Relaxed structures from a DFT study of gaseous SiH2I; name: iodosilyl radical

They can include metastable forms and fragments. An ion may have rearranged or come apart. Learned potentials proposed many of the starting structures.

The cation of SiH2I (2 H, 1 I and 1 Si atoms, charge +1, singlet), relaxed in ωB97X-D3(BJ):
4
pbc="F F F"
Si -0.033 0.187 0.078
H 0.847 0.709 1.13
H -1.138 1.01 -0.429
I 0.324 -1.906 -0.779

The anion of SiH2I (2 H, 1 I and 1 Si atoms, charge -1, singlet), relaxed in ωB97X-D3(BJ):
4
pbc="F F F"
Si -0.43 0.114 0.673
H 0.976 0.714 0.731
H -0.858 1.011 -0.49
I 0.312 -1.84 -0.914
